Relaxed surfaces of InGaTe2 (I4/mcm)

Miller indices refer to the conventional cell with roughly a = 8.4 Å, c = 6.8 Å. A slab's termination, or an adsorbate's site, needn't be the most stable one. Unless it was free, the lattice is the bulk crystal's, which may come from another functional.

A (110) slab (6 Ga, 6 In and 12 Te atoms), relaxed in r2SCAN+rVV10 with the first 12 atoms held:
24
Lattice="6.7433 0 0 -3.3716 5.9466 0 0 0 32.1798" pbc="T T F"
Te 3.372 2.973 12.185
In 1.686 0 13.117
In 5.057 0 13.117
Te 0 2.973 14.048
Te 3.372 0.932 16.09
Ga -1.686 2.973 16.09
Ga 1.686 2.973 16.09
Te 3.372 5.015 16.09
Te 0 2.973 18.132
In 1.686 0 19.063
In 5.057 0 19.063
Te 3.372 2.973 19.995
In 5.057 0 7.578
Te 3.372 2.973 8.09
Te -0.024 0.944 10.148
Ga 1.71 2.949 10.118
Ga 5.034 2.998 10.118
Te 0.024 5.002 10.148
Te -0.024 0.944 22.032
Te 0.024 5.002 22.032
Ga 1.71 2.949 22.061
Ga 5.034 2.998 22.061
Te 3.372 2.973 24.09
In 5.057 0 24.602

A (110) slab (6 Ga, 6 In and 12 Te atoms), relaxed in r2SCAN+rVV10 with the first 11 atoms held:
24
Lattice="6.7433 0 0 -3.3716 5.9466 0 0 0 31.2483" pbc="T T F"
Te 3.372 2.973 12.185
In 1.686 0 13.117
In 5.057 0 13.117
Te 0 2.973 14.048
Te 3.372 0.932 16.09
Ga -1.686 2.973 16.09
Ga 1.686 2.973 16.09
Te 3.372 5.015 16.09
Te 0 2.973 18.132
In 1.686 0 19.063
In 5.057 0 19.063
In 1.686 0 7.426
In 5.057 0 7.426
Te 3.372 2.973 7.998
Te 0 0.915 10.056
Ga 1.719 2.973 10.125
Ga 5.025 2.973 10.125
Te 0 5.032 10.056
Te 3.372 2.973 19.684
Te 0 0.934 21.774
Ga 1.703 2.973 21.813
Ga 5.04 2.973 21.813
Te 0 5.013 21.774
Te 3.372 2.973 23.769

A (100) slab (6 Ga, 6 In and 12 Te atoms), relaxed in r2SCAN+rVV10 with the first 8 atoms held:
24
Lattice="6.7433 0 0 0 8.4098 0 0 0 25.6373" pbc="T T F"
Te 3.372 1.444 11.375
Te 0 6.966 11.375
Ga 1.686 0 12.819
Ga 5.057 0 12.819
In 1.686 4.205 12.819
In 5.057 4.205 12.819
Te 0 1.444 14.262
Te 3.372 6.966 14.262
Te 3.372 2.761 7.2
Te 0 5.649 7.2
Ga 1.686 4.205 8.578
Ga 5.057 4.205 8.578
In 1.686 0 8.799
In 5.057 0 8.799
Te 0 2.768 10.089
Te 3.372 5.642 10.089
Te 3.372 2.768 15.548
Te 0 5.642 15.548
In 1.686 0 16.838
In 5.057 0 16.838
Ga 1.686 4.205 17.059
Ga 5.057 4.205 17.059
Te 0 2.761 18.437
Te 3.372 5.649 18.437

A (310) slab (8 Ga, 8 In and 16 Te atoms), relaxed in r2SCAN+rVV10 with the first 10 atoms held:
32
Lattice="6.7433 0 0 -3.3716 13.297 0 0 0 25.9706" pbc="T T F"
Ga 1.686 3.989 11.656
Ga 5.057 3.989 11.656
Te 0 10.221 12.489
Te 0 5.815 12.569
In 1.686 0 12.985
In 5.057 0 12.985
Te 3.372 7.482 13.402
Te 3.372 3.076 13.482
Ga -1.686 9.308 14.315
Ga 1.686 9.308 14.315
Te 3.372 12.941 7.064
In 1.685 2.433 7.948
In 5.059 2.433 7.948
Te 0 10.102 7.948
Ga -1.687 11.892 8.806
Ga 1.687 11.892 8.806
Te 3.372 0.445 9.799
Te 3.372 4.81 9.767
In -1.693 8.177 10.546
In 1.693 8.177 10.546
Te 0 2.152 10.691
Te 3.372 11.094 10.693
Te 0 2.227 14.908
Te 3.372 11.145 15.134
In 1.609 5.086 15.571
In 5.134 5.086 15.571
Te 0 12.828 15.895
Te 0 8.399 16.074
Ga 1.684 1.333 16.86
Ga 5.059 1.333 16.86
Te 3.372 3.226 17.668
Te 0 0.589 18.639

A (321) slab (10 Ga, 10 In and 20 Te atoms), relaxed in r2SCAN+rVV10 with the first 16 atoms held:
40
Lattice="6.8359 0 0 1.4789 15.8248 0 0 0 24.7372" pbc="T T F"
Te 4.179 14.166 10.543
In 0.831 5.828 10.715
Ga 1.571 13.741 10.715
Te 2.586 2.76 10.954
Te 4.249 6.178 11.579
In 6.004 3.11 11.818
Ga 6.744 11.023 11.818
Te 4.136 10.597 11.99
Te 0.853 8.73 12.747
In 4.341 0.392 12.92
Ga 5.081 8.305 12.92
Te 7.575 13.149 13.159
Te 0.924 0.742 13.783
Ga 3.418 5.587 14.022
In 4.157 13.499 14.022
Te 0.81 5.161 14.194
Te 2.549 1.213 7.151
Te 2.494 5.645 7.655
In 5.704 14.396 7.671
Ga 4.982 6.054 8.16
Te 6.044 3.728 8.33
Ga 3.439 3.296 8.484
Te 6.126 8.227 8.643
In 4.504 11.159 8.722
Te 7.605 11.602 9.397
Ga 1.753 0.665 9.57
In 2.806 8.463 9.57
Te 5.984 0.188 9.786
Te 4.362 3.315 14.952
Ga 1.757 2.837 15.167
In 2.183 10.864 15.167
Te 4.22 7.725 15.34
In 7.321 8.168 16.015
Te 5.698 11.1 16.094
Ga 0.071 0.207 16.253
Te 5.78 15.599 16.407
Ga 6.842 13.273 16.577
In 6.121 4.932 17.067
Te 2.495 13.682 17.082
Te 0.961 2.289 17.586
